Relaxed point defects in In7Ir8Rb15O30 (C2/m)

Each is one defect in a periodic cell, named by the atoms that it adds and removes. Nearby atoms may have rearranged, and its site needn't be the most stable one. Unless it was free, the lattice is the bulk crystal's, which may come from another functional.

O in place of one Rb atom (In7Ir8O31Rb14, charge -3), loosely relaxed in r2SCAN:
60
Lattice="7.6677 0 -6.0934 0.9588 8.3216 6.0999 0.9588 -8.3216 6.0999" pbc="T T T"
Rb 6.78 -1.647 -2.977
Rb 3.842 0.027 -2.988
Rb 6.743 1.629 -2.958
O 4.73 -1.702 -1.055
O 1.846 -0.004 -1.141
O 4.691 1.733 -1.096
O 7.768 -3.36 -1.028
O 7.739 -0.031 -0.945
O 7.713 3.287 -0.937
Ir 2.799 -1.676 -0.163
Ir 2.79 1.676 -0.179
Ir 8.61 -4.993 -0.01
Ir 8.613 1.611 0.004
In 5.724 3.249 0.034
Ir 8.597 4.95 0.012
In 5.74 -3.32 0.051
In 5.651 -0.207 0.499
O 3.54 0.044 0.674
O 3.7 -3.248 0.89
O 6.998 -1.819 0.928
O 0.975 -1.745 0.895
O 0.973 1.704 0.908
O 6.76 -5.035 1.034
O 3.711 3.185 0.998
O 6.801 1.644 1.067
O 6.754 4.997 1.06
O 5.159 -0.83 2.495
Rb 2.245 -0.155 2.931
Rb 4.766 -4.762 3.045
Rb 1.982 -3.251 2.989
Rb 1.804 3.259 3
Rb 7.517 -3.234 3.104
Rb 4.811 1.593 3.123
Rb 7.719 3.3 3.076
Rb 4.777 4.939 3.074
Rb 7.538 -0.106 3.17
O 2.771 -4.973 5.037
O 2.912 -1.686 5.042
O 2.791 1.633 5.048
O 2.761 4.97 5.04
O 5.825 3.217 5.128
O 5.834 -3.265 5.213
O 8.544 -1.761 5.211
O 8.54 1.714 5.183
O 5.871 0.002 5.339
Ir 1.023 -1.705 6.003
In 3.851 -3.326 6.063
In 3.86 -0.048 6.065
In 9.549 -0.01 6.114
In 3.811 3.297 6.072
Ir 6.717 -1.682 6.246
Ir 6.72 1.655 6.229
O 1.858 -3.356 7.033
O 1.865 -0.047 7.04
O 1.843 3.3 7.06
O 4.831 -1.702 7.248
O 7.639 -0.003 7.201
O 4.822 1.694 7.207
Rb 2.751 -1.715 9.134
Rb 2.786 1.665 9.135

O in place of one Ir atom (In7Ir7O31Rb15, charge -1, atomic moments summing to 1.9 μB), loosely relaxed in r2SCAN:
60
Lattice="7.6677 0 -6.0934 0.9588 8.3216 6.0999 0.9588 -8.3216 6.0999" pbc="T T T"
Rb 6.631 -1.65 -3.278
Rb 6.792 1.665 -3.12
O 7.794 -2.634 -1.217
O 7.722 -4.178 -1.047
O 4.756 -1.735 -1.024
O 2.024 0.018 -0.959
O 7.77 0.042 -0.962
O 4.727 1.644 -1.029
O 7.74 3.299 -0.967
In 5.873 -3.457 -0.034
Ir 2.889 -1.694 -0.007
In 5.792 -0.074 -0.035
In 5.742 3.305 -0.02
Ir 2.897 1.62 0.059
O 1.003 -1.755 0.939
O 6.733 5.028 0.927
O 3.815 -3.27 1.009
O 6.81 -1.724 1.028
O 3.783 -0.052 0.959
O 6.759 1.61 1
O 6.403 -5.227 1.116
O 1.224 1.47 1.123
O 3.854 3.201 1.111
Rb 7.578 3.256 2.893
Rb 7.725 -3.409 2.977
Rb 7.659 -0.125 3.007
Rb 1.872 3.344 3.009
Rb 4.783 -8.296 3.07
Rb 4.756 -4.962 3.087
Rb 1.888 -3.395 3.097
Rb 4.799 -1.694 3.055
Rb 1.906 -0.143 3.116
Rb 4.762 1.547 3.072
Rb 4.774 4.981 3.077
O 8.327 1.45 5.023
O 5.754 3.184 5.038
O 3.173 -5.162 5.145
O 5.786 -3.262 5.089
O 8.606 -1.748 5.138
O 2.853 -1.626 5.111
O 2.812 1.663 5.078
O 2.854 5.035 5.134
O 5.823 -0.027 5.153
In 0.964 -8.275 6.109
Ir 6.725 -1.683 6.095
Ir 6.701 1.613 6.102
Ir 0.972 1.672 6.117
In 3.842 3.32 6.116
Ir 0.966 4.98 6.082
In 3.777 -3.361 6.179
Ir 1.048 -1.538 6.184
In 3.842 -0.005 6.176
O 7.577 0.002 7.094
O 1.862 3.326 7.068
O 4.909 -1.682 7.151
O 1.925 0.103 7.196
O 4.854 1.671 7.171
O 2.008 -3.013 7.279
Rb 2.913 -1.58 9.299
Rb 2.742 1.786 9.4

O in place of one Ir atom (In7Ir7O31Rb15, charge -3), loosely relaxed in r2SCAN:
60
Lattice="7.6677 0 -6.0934 0.9588 8.3216 6.0999 0.9588 -8.3216 6.0999" pbc="T T T"
Rb 6.665 -1.637 -3.184
Rb 6.743 1.809 -2.964
O 7.713 -3.3 -0.98
O 4.764 -1.635 -1.044
O 1.992 0.021 -0.971
O 7.711 0.035 -1.009
O 4.72 1.674 -1.044
O 7.753 3.396 -0.95
In 5.756 -3.3 0.015
Ir 2.901 -1.627 -0.019
Ir 8.617 -1.628 -0.035
In 5.759 0.061 -0.009
Ir 2.862 1.689 -0.027
Ir 8.61 1.692 -0.015
In 5.699 3.518 -0.039
O 0.999 1.755 0.944
O 6.763 -5 0.994
O 3.806 -3.247 1.03
O 1.071 -1.725 0.988
O 3.767 0.032 0.957
O 6.77 1.705 1.034
O 3.765 3.302 1
O 5.906 5.563 0.98
O 6.787 -1.621 1.051
O 7.219 4.731 1.21
Rb 4.731 -5.154 2.944
Rb 4.743 1.727 2.94
Rb 1.869 -3.36 3.04
Rb 1.861 0.042 2.976
Rb 1.847 3.41 2.974
Rb 7.678 -3.254 3.122
Rb 4.791 -1.588 3.081
Rb 4.696 5 3.136
Rb 7.654 -0.033 3.216
Rb 7.735 3.202 3.187
O 5.559 -3.526 4.728
O 2.748 -1.636 4.949
O 5.693 0.268 4.959
O 2.755 1.707 4.996
O 5.76 3.304 5.03
O 2.816 -5.047 5.111
O 8.852 -1.746 5.07
O 2.901 5.102 5.092
O 8.605 1.735 5.157
In 3.881 -3.267 6.025
In 3.88 -0.024 6.031
Ir 0.959 -4.971 6.09
In 9.497 -0.039 6.141
Ir 6.717 1.707 6.104
In 3.83 3.32 6.053
Ir 1.078 5.003 6.088
O 1.83 -3.293 7.001
O 1.828 0.041 7.009
O 4.819 1.678 7.083
O 1.902 3.278 7.082
O 4.488 -1.661 7.224
O 7.75 0.322 7.276
Rb 5.768 -0.102 8.972
Rb 2.794 -1.629 9.128
Rb 2.873 1.61 9.189

O in place of one Ir atom (In7Ir7O31Rb15, charge -5), loosely relaxed in r2SCAN:
60
Lattice="7.6677 0 -6.0934 0.9588 8.3216 6.0999 0.9588 -8.3216 6.0999" pbc="T T T"
Rb 6.56 1.363 -3.054
Rb 6.664 -1.749 -2.879
O 4.554 -1.486 -1.19
O 1.929 0.064 -1.086
O 4.742 1.716 -1.097
O 7.896 -3.215 -1.028
O 7.744 0.091 -0.997
O 7.738 3.382 -0.866
Ir 2.786 -1.613 -0.066
In 5.72 -0.064 -0.078
Ir 2.865 1.678 -0.104
In 8.582 -8.243 -0.005
Ir 8.601 1.727 0.046
In 5.74 3.346 -0.029
Ir 8.592 5.021 0.091
In 8.366 -4.83 0.334
O 6.347 -5.255 0.734
O 3.702 0.007 0.891
O 1.083 1.649 0.905
O 3.582 -3.225 0.992
O 0.927 -1.665 1.012
O 6.872 -1.44 1.015
O 3.788 3.263 0.987
O 6.729 1.739 1.063
O 6.699 5.074 1.06
O 8.306 -4.892 2.379
Rb 4.746 -1.705 2.738
Rb 4.978 -4.89 2.822
Rb 4.68 1.509 2.907
Rb 1.877 -3.32 3.014
Rb 1.834 0.047 2.986
Rb 7.658 0.161 2.997
Rb 7.554 -2.838 3.134
Rb 1.969 3.378 3.09
Rb 4.753 5.017 3.124
Rb 7.637 3.429 3.26
O 5.529 3.039 4.772
O 2.841 -1.625 4.911
O 2.961 -5.037 4.982
O 5.696 -0.224 4.957
O 8.507 1.62 4.997
O 5.75 -3.264 5.065
O 2.731 1.687 5.062
O 2.734 5.11 5.121
O 8.588 -1.7 5.235
Ir 6.568 1.553 5.853
In 3.785 -3.337 6.01
Ir 0.995 -1.558 6.043
In 3.784 -0.012 6.013
In 3.882 3.395 6.039
Ir 6.666 -1.677 6.11
O 7.502 0.006 7.008
O 4.786 1.64 7.031
O 1.995 -3.028 7.081
O 4.806 -1.677 7.115
O 1.88 0.085 7.097
O 1.842 3.349 7.106
Rb 5.641 0.088 9.047
Rb 2.816 -1.616 9.193
Rb 2.862 1.774 9.151

O in place of one Ir atom (In7Ir7O31Rb15, charge -2, atomic moments summing to 0.9 μB), loosely relaxed in r2SCAN:
60
Lattice="7.6677 0 -6.0934 0.9588 8.3216 6.0999 0.9588 -8.3216 6.0999" pbc="T T T"
Rb 6.628 -1.646 -3.292
Rb 6.786 1.665 -3.144
O 7.782 -2.606 -1.224
O 7.715 -4.156 -1.072
O 4.758 -1.747 -1.028
O 7.766 0.049 -0.961
O 4.761 1.638 -1.05
O 7.742 3.298 -0.973
O 2.037 0.01 -0.948
In 5.879 -3.467 -0.027
Ir 2.891 -1.702 -0.004
In 5.781 -0.073 -0.034
In 5.74 3.297 -0.028
Ir 2.921 1.614 0.062
O 1 -1.758 0.938
O 6.736 5.02 0.929
O 3.812 -3.281 1.016
O 6.805 -1.719 1.032
O 3.806 -0.087 0.985
O 6.763 1.609 1.004
O 6.421 -5.205 1.125
O 1.187 1.484 1.132
O 3.874 3.207 1.114
Rb 7.573 3.24 2.898
Rb 7.727 -3.412 2.969
Rb 7.658 -0.125 3.018
Rb 1.872 3.334 2.977
Rb 4.781 -8.293 3.076
Rb 4.755 -4.98 3.096
Rb 1.89 -3.392 3.111
Rb 4.799 -1.714 3.055
Rb 1.908 -0.139 3.098
Rb 4.758 1.537 3.064
Rb 4.771 4.979 3.076
O 8.343 1.453 5.014
O 5.743 3.187 5.033
O 3.142 -5.126 5.14
O 5.794 -3.269 5.081
O 8.608 -1.747 5.142
O 2.859 -1.618 5.108
O 5.809 -0.048 5.135
O 2.812 1.667 5.069
O 2.85 5.026 5.125
In 0.968 -8.243 6.114
Ir 6.722 -1.688 6.094
Ir 6.681 1.609 6.105
Ir 0.977 1.677 6.118
In 3.843 3.316 6.121
Ir 0.968 4.977 6.082
In 3.769 -3.374 6.168
Ir 1.048 -1.527 6.189
In 3.849 -0.003 6.175
O 7.565 -0.003 7.089
O 1.865 3.329 7.076
O 4.905 -1.688 7.153
O 1.933 0.112 7.205
O 4.827 1.671 7.189
O 2.017 -2.998 7.294
Rb 2.915 -1.569 9.312
Rb 2.754 1.794 9.44

O in place of one Ir atom (In7Ir7O31Rb15, charge -4, atomic moments summing to 0.9 μB), loosely relaxed in r2SCAN:
60
Lattice="7.6677 0 -6.0934 0.9588 8.3216 6.0999 0.9588 -8.3216 6.0999" pbc="T T T"
Rb 6.658 -1.782 -2.882
Rb 6.621 1.291 -2.919
O 4.564 -1.507 -1.19
O 1.93 0.075 -1.066
O 4.737 1.713 -1.073
O 7.935 -3.198 -1.043
O 7.769 0.041 -0.948
O 7.71 3.375 -0.889
Ir 2.79 -1.626 -0.079
Ir 2.871 1.674 -0.079
In 8.606 -8.234 0.023
In 5.728 -0.104 -0.049
Ir 8.593 1.719 0.046
In 5.729 3.349 -0.016
Ir 8.579 5.03 0.074
In 8.455 -4.843 0.208
O 6.279 -5.086 0.5
O 3.701 -0.023 0.887
O 1.092 1.657 0.943
O 3.605 -3.243 0.957
O 0.932 -1.685 1.006
O 3.775 3.277 1.004
O 6.686 5.098 1.047
O 6.892 -1.468 1.064
O 6.727 1.733 1.065
O 7.949 -4.978 2.178
Rb 5.066 -4.9 2.794
Rb 4.787 -1.73 2.765
Rb 4.617 1.5 2.844
Rb 1.917 -3.329 2.993
Rb 1.853 -0.016 3.001
Rb 7.658 0.174 3.022
Rb 1.758 3.367 3.048
Rb 4.717 4.984 3.13
Rb 7.671 -2.868 3.168
Rb 7.63 3.427 3.213
O 5.5 2.928 4.732
O 2.855 -1.632 4.948
O 2.949 -5.038 5.018
O 5.717 -0.128 5.008
O 8.531 1.659 5.024
O 5.779 -3.223 5.078
O 2.716 1.693 5.051
O 2.72 5.096 5.1
O 8.596 -1.653 5.257
Ir 6.597 1.61 5.9
In 3.81 -3.322 6.03
In 3.779 0.008 6.026
In 3.853 3.388 6.017
Ir 1.013 -1.573 6.095
Ir 6.681 -1.633 6.126
O 7.521 0.071 7.042
O 4.813 1.671 7.04
O 2.011 -3.081 7.126
O 4.823 -1.648 7.123
O 1.884 0.101 7.118
O 1.823 3.355 7.086
Rb 5.651 0.097 9.08
Rb 2.883 1.787 9.141
Rb 2.857 -1.575 9.191

O in place of one In atom (In6Ir8O31Rb15, charge +1, atomic moments summing to 1.9 μB), loosely relaxed in r2SCAN:
60
Lattice="7.6677 0 -6.0934 0.9588 8.3216 6.0999 0.9588 -8.3216 6.0999" pbc="T T T"
Rb 6.77 -1.605 -3.231
Rb 6.758 1.638 -3.182
O 4.696 -1.642 -1.001
O 7.743 -0.004 -0.97
O 4.692 1.66 -1.003
O 7.722 3.339 -0.961
O 7.72 -3.332 -0.936
O 2.224 -0.007 -0.902
Ir 8.618 -4.999 0.026
In 5.742 -3.305 0.004
Ir 8.621 -1.663 0.003
Ir 2.841 -1.632 0.033
In 5.769 0.007 -0.004
Ir 2.844 1.649 0.034
Ir 8.615 1.665 0
In 5.744 3.329 -0.008
O 6.734 -5.035 1.014
O 3.765 -3.249 1.035
O 1.134 -1.93 1
O 6.78 -1.663 1.04
O 3.773 0.01 1.012
O 6.771 1.682 1.026
O 1.086 1.932 0.994
O 3.768 3.277 1.03
O 6.739 5.069 0.972
Rb 1.85 0.001 2.925
Rb 7.711 -3.32 3.029
Rb 7.687 3.381 2.977
Rb 4.788 -8.309 3.06
Rb 4.775 -5.013 3.057
Rb 1.893 -3.423 3.128
Rb 4.775 -1.631 3.065
Rb 7.634 0.034 3.082
Rb 4.779 1.656 3.065
Rb 1.906 3.372 3.135
Rb 4.82 5.015 3.061
O 9.32 -0.606 5.046
O 2.841 -5.078 5.143
O 5.817 -3.239 5.077
O 2.789 -1.662 5.056
O 2.793 1.671 5.058
O 8.443 1.987 5.147
O 5.806 3.277 5.091
O 2.868 5.076 5.141
O 5.816 0.029 5.153
O 8.568 -1.796 5.28
In 3.839 -3.314 6.09
Ir 6.712 -1.61 6.133
In 3.796 0.02 6.103
Ir 6.726 1.673 6.129
In 3.843 3.312 6.124
Ir 0.995 4.975 6.121
O 1.857 -3.33 7.042
O 1.855 3.319 7.042
O 4.879 -1.647 7.111
O 1.823 0.002 7.06
O 7.424 0.043 7.079
O 4.856 1.656 7.145
Rb 2.91 -1.707 9.117
Rb 2.767 1.498 9.462

O in place of one In atom (In6Ir8O31Rb15, charge -1, atomic moments summing to 1.9 μB), loosely relaxed in r2SCAN:
60
Lattice="7.6677 0 -6.0934 0.9588 8.3216 6.0999 0.9588 -8.3216 6.0999" pbc="T T T"
Rb 6.77 -1.59 -3.29
Rb 6.766 1.631 -3.25
O 7.71 -3.307 -0.96
O 4.742 -1.649 -1.032
O 7.744 -0.001 -0.991
O 4.746 1.665 -1.032
O 7.723 3.327 -0.968
O 2.236 -0.01 -0.905
Ir 8.611 -4.982 0.026
In 5.743 -3.302 -0.005
Ir 8.62 -1.656 -0.002
Ir 2.87 -1.64 0.038
In 5.784 0.009 -0.025
Ir 2.875 1.656 0.036
Ir 8.623 1.664 -0.009
In 5.749 3.33 -0.019
O 6.717 -5.015 1.007
O 1.138 -1.908 1.046
O 6.779 -1.659 1.048
O 3.817 0.01 1.005
O 6.779 1.682 1.032
O 1.085 1.903 1.022
O 6.729 5.061 0.965
O 3.8 -3.279 1.066
O 3.804 3.3 1.061
Rb 1.857 0.006 2.872
Rb 7.703 -3.336 3.034
Rb 7.694 3.385 2.985
Rb 4.777 -8.313 3.062
Rb 4.766 -5.04 3.067
Rb 1.893 -3.434 3.124
Rb 4.774 -1.634 3.068
Rb 7.618 0.026 3.095
Rb 4.78 1.657 3.06
Rb 1.904 3.379 3.124
Rb 4.818 5.036 3.058
O 2.792 -1.657 5.043
O 9.277 -0.567 5.024
O 2.8 1.666 5.044
O 5.787 -3.263 5.052
O 5.782 3.289 5.068
O 2.849 -5.062 5.165
O 8.547 -1.807 5.185
O 5.797 0.03 5.158
O 8.428 1.974 5.157
O 2.875 5.068 5.164
In 3.837 -3.314 6.108
Ir 6.697 -1.623 6.131
In 3.791 0.015 6.116
Ir 6.723 1.675 6.129
In 3.837 3.314 6.135
Ir 0.991 4.986 6.137
O 1.862 -3.31 7.064
O 4.837 -1.652 7.135
O 1.828 0.005 7.072
O 7.409 0.045 7.107
O 1.861 3.293 7.062
O 4.828 1.657 7.157
Rb 2.897 -1.708 9.186
Rb 2.752 1.473 9.55

O in place of one In atom (In6Ir8O31Rb15, charge -3), loosely relaxed in r2SCAN:
60
Lattice="7.6677 0 -6.0934 0.9588 8.3216 6.0999 0.9588 -8.3216 6.0999" pbc="T T T"
Rb 3.855 -0.005 -2.943
Rb 6.698 -1.591 -2.844
Rb 6.694 1.584 -2.847
O 4.579 -1.908 -1.208
O 4.563 1.906 -1.219
O 1.896 -0.006 -1.069
O 7.806 -3.31 -0.97
O 7.932 -0.003 -0.982
O 7.804 3.297 -0.964
Ir 2.829 -1.686 -0.105
Ir 2.818 1.676 -0.105
Ir 8.622 -4.995 -0.003
In 5.773 -3.183 0.01
In 5.764 3.151 0.017
Ir 8.623 4.984 -0.002
O 3.58 0.003 0.868
O 6.757 -5.073 0.978
O 3.745 -3.221 1
O 0.952 -1.706 0.952
O 5.037 0.056 0.964
O 0.946 1.696 0.954
O 3.739 3.21 1.001
O 6.756 5.057 0.975
O 7.012 -1.932 1.159
O 7.018 1.911 1.16
Rb 7.617 -0.008 2.823
Rb 4.781 -4.901 2.916
Rb 4.782 4.905 2.916
Rb 1.884 -3.269 3.007
Rb 4.877 -1.637 2.961
Rb 1.928 -0.002 2.993
Rb 4.884 1.655 3.008
Rb 1.88 3.261 3.006
Rb 7.754 -3.45 3.139
Rb 7.758 3.441 3.129
O 2.9 -1.654 4.979
O 2.902 1.646 4.981
O 2.81 -5.02 5.063
O 5.831 -3.276 5.093
O 8.576 -1.733 5.121
O 5.858 -0.007 5.134
O 8.576 1.719 5.12
O 5.837 3.269 5.099
O 2.814 5.011 5.066
In 3.864 -3.342 6.04
In 3.863 3.332 6.046
Ir 1.033 -1.68 6.097
Ir 6.729 -1.678 6.12
In 3.882 -0.007 6.063
In 9.539 -0.007 6.102
Ir 1.037 1.669 6.099
Ir 6.731 1.664 6.122
O 1.909 -3.383 7.064
O 4.856 -1.68 7.144
O 1.955 -0.007 7.07
O 7.604 -0.007 7.115
O 4.858 1.669 7.145
O 1.911 3.373 7.067
Rb 2.832 -1.698 9.144
Rb 2.835 1.685 9.145

O in place of one In atom (In6Ir8O31Rb15, charge -5), loosely relaxed in r2SCAN:
60
Lattice="7.6677 0 -6.0934 0.9588 8.3216 6.0999 0.9588 -8.3216 6.0999" pbc="T T T"
Rb 6.781 -1.898 -3.518
Rb 6.784 1.902 -3.497
O 6.125 -0.004 -2.331
O 7.799 -3.205 -1.011
O 4.651 -1.761 -1.014
O 2.125 -0.001 -0.968
O 4.651 1.759 -1.017
O 7.801 3.201 -1.012
O 8.042 0.002 -0.799
In 5.859 -0.002 -0.347
In 5.779 -3.268 -0.105
In 5.778 3.265 -0.105
Ir 2.876 -1.672 0.013
Ir 2.875 1.671 0.015
O 6.699 -4.996 0.749
O 6.7 4.992 0.743
O 1.041 -1.87 0.915
O 3.82 -0.001 0.922
O 1.04 1.868 0.92
O 6.816 -1.637 1.024
O 6.817 1.638 1.024
O 3.85 -3.334 1.068
O 3.851 3.333 1.068
Rb 1.65 -0.001 2.772
Rb 7.704 -3.35 2.938
Rb 4.781 -1.6 2.935
Rb 4.782 1.6 2.935
Rb 7.706 3.353 2.939
Rb 4.827 -5.095 2.972
Rb 1.943 3.335 3.049
Rb 4.832 5.097 2.973
Rb 1.94 -3.333 3.05
Rb 7.75 0.001 3.167
O 5.742 -3.336 4.888
O 5.745 3.335 4.89
O 8.533 -1.881 4.951
O 2.845 -1.646 5.03
O 5.776 -0.001 5.011
O 2.846 1.645 5.029
O 8.532 1.882 4.954
O 2.9 -5.022 5.101
O 2.904 5.02 5.099
Ir 6.722 -1.669 5.935
Ir 6.721 1.667 5.938
Ir 0.983 -4.967 5.993
Ir 0.984 4.966 5.985
In 3.88 -3.326 6.068
In 3.854 -0.001 6.08
In 3.881 3.325 6.067
Ir 1.057 -1.65 6.183
Ir 1.06 1.651 6.185
O 7.466 -0.002 6.891
O 1.94 -3.387 7.083
O 4.862 -1.673 7.059
O 4.86 1.671 7.06
O 1.941 3.39 7.082
O 1.995 -0.001 7.209
Rb 5.729 0.001 9.078
Rb 2.896 -1.608 9.408
Rb 2.894 1.607 9.409

O in place of one In atom (In6Ir8O31Rb15, charge -2, atomic moments summing to 0.9 μB), loosely relaxed in r2SCAN:
60
Lattice="7.6677 0 -6.0934 0.9588 8.3216 6.0999 0.9588 -8.3216 6.0999" pbc="T T T"
Rb 6.683 -1.599 -2.902
Rb 3.847 -0.004 -2.943
Rb 6.68 1.592 -2.903
O 4.595 -1.897 -1.197
O 4.584 1.893 -1.206
O 1.906 -0.005 -1.057
O 7.799 -3.283 -0.98
O 7.798 3.272 -0.977
O 8.004 -0.004 -0.931
Ir 2.837 -1.687 -0.103
Ir 2.83 1.679 -0.103
Ir 8.621 -4.983 -0.01
In 5.768 -3.189 0.008
In 5.762 3.165 0.011
Ir 8.621 4.972 -0.009
O 0.95 -1.722 0.944
O 3.614 0.001 0.859
O 0.947 1.712 0.945
O 6.753 -5.056 0.966
O 3.75 -3.225 0.999
O 5.066 0.038 0.975
O 3.747 3.216 1
O 6.751 5.042 0.964
O 7.054 -1.925 1.154
O 7.059 1.909 1.155
Rb 4.777 -4.913 2.924
Rb 1.929 -0.003 2.937
Rb 7.612 -0.007 2.892
Rb 4.776 4.913 2.925
Rb 1.883 -3.288 2.992
Rb 4.865 -1.644 2.976
Rb 4.866 1.654 3.01
Rb 1.881 3.28 2.992
Rb 7.748 3.441 3.146
Rb 7.746 -3.449 3.151
O 2.862 -1.643 4.994
O 2.862 1.635 4.996
O 2.816 -5.013 5.076
O 5.826 -3.27 5.089
O 8.578 -1.739 5.128
O 5.853 -0.006 5.141
O 8.578 1.728 5.127
O 5.83 3.264 5.094
O 2.818 5.005 5.078
In 3.868 -3.339 6.04
In 3.868 3.33 6.044
Ir 1.018 -1.663 6.098
Ir 6.727 -1.679 6.12
In 3.884 -0.006 6.074
In 9.543 -0.006 6.098
Ir 1.019 1.651 6.098
Ir 6.728 1.667 6.121
O 1.883 -3.341 7.038
O 1.884 3.331 7.04
O 4.851 -1.681 7.136
O 1.942 -0.006 7.092
O 7.604 -0.006 7.11
O 4.851 1.671 7.136
Rb 2.841 -1.697 9.168
Rb 2.842 1.686 9.169

O in place of one In atom (In6Ir8O31Rb15, charge -4, atomic moments summing to 0.9 μB), loosely relaxed in r2SCAN:
60
Lattice="7.6677 0 -6.0934 0.9588 8.3216 6.0999 0.9588 -8.3216 6.0999" pbc="T T T"
Rb 6.819 -1.91 -3.457
Rb 6.821 1.912 -3.454
O 6.07 0.001 -2.348
O 7.793 -3.223 -1.005
O 4.632 -1.765 -1.012
O 2.156 0 -0.957
O 4.632 1.765 -1.012
O 7.794 3.222 -1.004
O 8.028 -0.001 -0.821
In 5.854 -0.001 -0.355
In 5.777 -3.276 -0.099
In 5.776 3.275 -0.099
Ir 2.863 -1.658 -0.003
Ir 2.863 1.657 -0.003
O 6.71 -5.008 0.771
O 6.71 5.006 0.77
O 1.073 -1.885 0.926
O 3.809 -0.001 0.918
O 1.072 1.884 0.925
O 6.806 -1.637 1.005
O 6.806 1.636 1.005
O 3.817 -3.308 1.051
O 3.817 3.307 1.05
Rb 1.672 0 2.805
Rb 7.704 -3.336 2.933
Rb 4.783 -1.604 2.942
Rb 4.784 1.603 2.942
Rb 7.704 3.337 2.932
Rb 4.84 -5.081 2.964
Rb 4.839 5.081 2.965
Rb 1.944 -3.355 3.071
Rb 7.744 0 3.147
Rb 1.945 3.354 3.071
O 5.765 -3.321 4.914
O 5.765 3.321 4.913
O 8.537 -1.874 4.966
O 2.843 -1.65 5.028
O 5.79 0 5.014
O 2.843 1.649 5.028
O 8.536 1.874 4.965
O 2.899 -5.035 5.093
O 2.899 5.034 5.093
Ir 6.734 -1.662 5.949
Ir 6.734 1.661 5.949
Ir 0.984 -4.967 5.999
Ir 0.985 4.966 6
In 3.876 -3.325 6.064
In 3.854 -0.001 6.071
In 3.876 3.325 6.063
Ir 1.051 -1.652 6.17
Ir 1.051 1.65 6.169
O 7.474 -0.001 6.877
O 1.938 -3.382 7.076
O 4.872 -1.675 7.051
O 4.872 1.674 7.05
O 1.938 3.381 7.076
O 1.984 -0.001 7.186
Rb 5.701 0 9.055
Rb 2.88 -1.614 9.372
Rb 2.88 1.613 9.372

O in place of one In atom (In6Ir8O31Rb15, charge +2, atomic moments summing to 0.9 μB), loosely relaxed in r2SCAN:
60
Lattice="7.6677 0 -6.0934 0.9588 8.3216 6.0999 0.9588 -8.3216 6.0999" pbc="T T T"
O 6.952 -0.014 -4.952
Rb 3.948 -0.001 -3.132
Rb 6.759 -1.758 -2.975
Rb 6.761 1.755 -2.989
O 4.695 -1.647 -1.016
O 2.213 0 -1
O 7.757 0 -0.961
O 4.696 1.646 -1.018
O 7.749 -3.357 -0.913
O 7.748 3.356 -0.915
In 5.749 -3.309 0.008
Ir 2.846 -1.65 -0.016
In 5.773 0 0.018
Ir 2.849 1.649 -0.016
In 5.75 3.309 0.006
O 1.123 -1.973 0.935
O 1.125 1.973 0.933
O 6.761 -5.077 0.956
O 3.763 -3.26 0.995
O 6.789 -1.661 1.036
O 3.746 -0.001 0.964
O 6.789 1.661 1.035
O 3.763 3.26 0.994
O 6.761 5.079 0.955
Rb 1.75 -0.001 2.808
Rb 7.692 -3.351 2.944
Rb 7.692 3.351 2.941
Rb 4.795 -5.004 3.022
Rb 4.768 -1.624 3.038
Rb 4.767 1.624 3.037
Rb 4.794 5.004 3.02
Rb 1.91 -3.387 3.106
Rb 1.91 3.385 3.107
Rb 7.75 0 3.168
O 2.789 -1.661 5.039
O 2.789 1.661 5.039
O 2.86 -5.071 5.093
O 5.828 -3.271 5.061
O 8.53 -1.975 5.087
O 5.831 0.001 5.081
O 8.531 1.977 5.085
O 5.829 3.271 5.061
O 2.86 5.07 5.093
Ir 6.75 -1.697 6.028
Ir 6.753 1.699 6.027
Ir 0.979 -5.029 6.08
In 3.84 -3.305 6.081
Ir 0.969 -1.66 6.092
In 3.816 0 6.06
Ir 0.969 1.66 6.092
In 3.841 3.305 6.081
Ir 0.98 5.03 6.079
O 7.54 -0.001 6.799
O 1.865 -3.345 7.015
O 1.865 3.345 7.014
O 4.908 -1.649 7.076
O 1.846 0 7.057
O 4.909 1.65 7.076
Rb 2.864 -1.61 9.255
Rb 2.864 1.61 9.254

Rb in place of one O atom (In7Ir8O29Rb16, charge +1), loosely relaxed in r2SCAN:
60
Lattice="7.6677 0 -6.0934 0.9588 8.3216 6.0999 0.9588 -8.3216 6.0999" pbc="T T T"
Rb 6.735 -1.7 -3.235
Rb 6.734 1.7 -3.236
O 1.792 -0.001 -1.201
O 4.764 -1.528 -1.069
O 8.049 -0.001 -1.112
O 4.764 1.525 -1.068
O 7.731 -3.278 -0.94
O 7.731 3.277 -0.94
In 6.135 0 -0.512
Ir 2.746 -1.469 -0.161
Ir 2.748 1.465 -0.157
Ir 8.593 -4.974 -0.018
Ir 8.593 4.973 -0.019
In 5.747 -3.205 0.085
In 5.747 3.202 0.087
O 0.942 -1.677 0.845
O 0.942 1.675 0.846
O 6.725 -5.023 0.998
O 6.81 -1.55 0.974
O 6.81 1.548 0.976
O 6.728 5.021 0.998
O 3.763 -3 1.06
O 3.763 2.999 1.06
Rb 4.574 -0.01 1.607
Rb 1.896 0.002 2.939
Rb 1.843 -3.269 3.04
Rb 1.843 3.27 3.042
Rb 4.767 -5.094 3.112
Rb 7.695 -3.368 3.069
Rb 7.67 -0.001 3.075
Rb 7.697 3.366 3.069
Rb 4.769 5.09 3.111
Rb 4.873 -2.027 3.523
Rb 4.874 2.02 3.513
O 2.775 -4.951 5.081
O 8.516 -1.774 5.124
O 2.837 -1.702 5.101
O 2.838 1.702 5.1
O 8.516 1.773 5.124
O 2.778 4.955 5.083
O 5.797 -0.002 5.174
O 5.829 -3.426 5.261
O 5.827 3.422 5.256
In 9.466 0 6.015
Ir 1.037 -1.678 6.103
In 3.834 -0.001 6.141
Ir 1.037 1.676 6.102
Ir 6.689 1.711 6.15
In 3.815 -3.46 6.21
Ir 6.69 -1.713 6.151
In 3.816 3.457 6.208
O 1.808 -3.355 7.095
O 1.897 0 7.085
O 7.548 -0.001 7.058
O 1.809 3.353 7.094
O 4.829 -1.736 7.157
O 4.828 1.733 7.157
Rb 2.79 -1.732 9.147
Rb 5.679 -0.001 9.077
Rb 2.79 1.731 9.148
